Relaxed structures from a DFT study of the etch step *ZnF + HF(g) → *ZnF-F + H (on 1 O) (HF splitting its H-F bond; once the site has reacted with 1 HF) on bare amorphous InGaZnO4

They can include metastable forms, forms that only their symmetry keeps from distorting, and reference structures, such as a clean host or a free molecule. Many lattices were held, and may come from another functional. Learned potentials proposed many of the starting structures, and made any amorphous part.

A slab (2 F, 12 Ga, 8 H, 12 In, 51 O and 12 Zn atoms), relaxed in r2SCAN+rVV10 with the first 49 atoms held:
97
Lattice="10.829 0 0 0.3179 10.7511 0 0 0 27.5" pbc="T T F"
H 6.159 1.301 6.038
H 9.985 6.903 6
O 6.706 1.677 6.732
H 1.831 8.44 6.737
O 10.09 6.826 6.95
O 8.868 9.608 7.05
H 6.772 5.285 7.134
O 2.513 8.651 7.381
H 3.297 10.146 7.561
Zn 3.717 7.121 7.902
Zn 6.086 3.032 8.03
O 6.423 4.947 7.963
O 2.601 5.678 8.016
In 7.698 0.346 8.124
Zn 0.766 6.134 8.088
Ga 9.493 8.29 8.071
O 3.888 10.652 8.162
O 5.386 7.717 8.442
O 4.489 2.702 9.114
O 0.259 7.92 9.051
O 1.716 3.176 9.243
Zn 1.709 9.127 9.236
Ga 4.83 9.322 9.173
O 7.258 2.042 9.269
In 2.622 1.39 9.402
H 9.552 5.044 9.396
O 10.501 5.272 9.447
O 6.345 10.305 9.376
O 8.415 7.617 9.45
In 3.377 4.463 9.578
In 6.727 6.307 9.645
O 9.246 10.389 9.787
O 0.994 0.127 9.881
O 3.435 8.629 10.243
In 5.629 1.426 10.6
O 8.09 4.944 10.619
O 4.987 5.459 10.582
Ga 10.218 0.599 10.681
O 9.913 2.411 10.734
Zn 8.079 2.971 10.749
In 10.23 7.105 10.838
In 7.68 9.351 10.783
In 0.573 3.853 10.89
O 3.678 0.929 11.12
O 2.184 5.177 11.183
Zn 4.381 7.154 11.381
O 6.287 7.765 11.385
O 6.467 2.804 11.964
Zn 2.419 8.977 11.968
O 6.539 0.058 12.035
O 0.61 8.348 12.023
O 10.413 5.459 12.188
O 8.815 8.241 12.203
Zn 5.667 4.568 12.331
O 10.072 0.187 12.438
O 1.459 2.519 12.523
Ga 8.673 4.973 12.483
Ga 2.908 1.311 12.745
O 3.22 7.354 12.915
Ga 10.185 9.196 13.135
In 2.31 5.473 13.225
O 7.14 5.685 13.189
Ga 7.078 7.553 13.165
O 2.736 10.362 13.243
In 10.449 1.964 13.432
O 8.995 3.45 13.569
O 4.214 4.642 13.627
In 6.419 1.246 13.686
O 4.316 1.757 13.831
O 5.638 8.291 14.258
F 8.482 0.953 14.355
Zn 3.759 8.386 14.511
O 8.205 8.097 14.638
O 10.672 9.643 14.832
Ga 4.581 3.315 14.856
O 1.183 4.872 14.85
Zn 1.76 10.417 14.89
O 6.431 2.973 15.005
O 0.676 1.454 15.212
Ga 8.143 3.529 15.279
O 6.497 10.712 15.522
Ga 6.733 8.878 15.636
O 8.769 5.206 15.778
O 2.482 8.873 15.793
Zn 9.754 0.535 16.007
In 1.696 3.101 16.109
Ga 10.67 5.281 16.116
Ga 8.544 7.047 16.187
H 6.286 0.489 16.322
Zn 0.673 8.521 16.33
O 3.647 3.185 16.377
O 9 2.339 16.461
O 10.376 7.031 16.606
H 9.709 2.868 16.938
O 7.217 7.902 17.087
O 0.18 3.872 17.207
F 10.78 10.118 17.364

A slab (2 F, 12 Ga, 8 H, 12 In, 51 O and 12 Zn atoms), relaxed in r2SCAN+rVV10 with the first 49 atoms held:
97
Lattice="10.829 0 0 0.3179 10.7511 0 0 0 27.5" pbc="T T F"
H 6.159 1.301 6.038
H 9.985 6.903 6
O 6.706 1.677 6.732
H 1.831 8.44 6.737
O 10.09 6.826 6.95
O 8.868 9.608 7.05
H 6.772 5.285 7.134
O 2.513 8.651 7.381
H 3.297 10.146 7.561
Zn 3.717 7.121 7.902
Zn 6.086 3.032 8.03
O 6.423 4.947 7.963
O 2.601 5.678 8.016
In 7.698 0.346 8.124
Zn 0.766 6.134 8.088
Ga 9.493 8.29 8.071
O 3.888 10.652 8.162
O 5.386 7.717 8.442
O 4.489 2.702 9.114
O 0.259 7.92 9.051
O 1.716 3.176 9.243
Zn 1.709 9.127 9.236
Ga 4.83 9.322 9.173
O 7.258 2.042 9.269
In 2.622 1.39 9.402
H 9.552 5.044 9.396
O 10.501 5.272 9.447
O 6.345 10.305 9.376
O 8.415 7.617 9.45
In 3.377 4.463 9.578
In 6.727 6.307 9.645
O 9.246 10.389 9.787
O 0.994 0.127 9.881
O 3.435 8.629 10.243
In 5.629 1.426 10.6
O 8.09 4.944 10.619
O 4.987 5.459 10.582
Ga 10.218 0.599 10.681
O 9.913 2.411 10.734
Zn 8.079 2.971 10.749
In 10.23 7.105 10.838
In 7.68 9.351 10.783
In 0.573 3.853 10.89
O 3.678 0.929 11.12
O 2.184 5.177 11.183
Zn 4.381 7.154 11.381
O 6.287 7.765 11.385
O 6.467 2.804 11.964
Zn 2.419 8.977 11.968
O 0.591 8.443 11.937
O 6.515 0.058 11.967
O 10.419 5.489 12.208
O 8.8 8.267 12.222
Zn 5.7 4.573 12.293
O 1.502 2.472 12.427
O 9.93 0.291 12.503
Ga 8.693 4.947 12.452
Ga 2.929 1.263 12.795
O 3.277 7.358 12.943
Ga 10.19 9.246 13.088
In 2.392 5.456 13.228
O 7.173 5.67 13.199
Ga 7.114 7.546 13.16
O 2.846 10.273 13.289
O 9.013 3.315 13.388
In 6.425 1.22 13.62
In 10.642 1.95 13.591
O 4.279 4.607 13.613
O 4.352 1.713 13.904
O 5.832 8.504 14.308
Zn 3.901 8.474 14.473
O 8.359 7.862 14.649
O 10.71 9.594 14.788
Ga 4.69 3.316 14.863
O 1.301 4.785 14.852
O 7.784 10.743 14.904
O 1.253 1.468 15.027
O 6.52 2.917 14.974
Zn 1.83 10.345 14.992
Ga 8.237 3.398 15.102
Ga 7.176 9.091 15.491
O 9.378 2.017 15.762
O 8.908 4.961 15.757
O 2.514 8.73 15.757
Zn 9.497 10.714 15.996
Ga 10.798 5.112 16.125
Ga 8.604 6.761 16.083
In 1.955 3.045 16.161
Zn 0.687 8.399 16.277
H 10.03 2.467 16.388
O 3.879 3.345 16.459
O 10.409 6.862 16.616
O 6.971 7.262 16.798
O 0.255 3.615 17.111
F 8.14 9.522 17.068
F 10.878 10.032 17.267
H 6.961 7.47 17.739
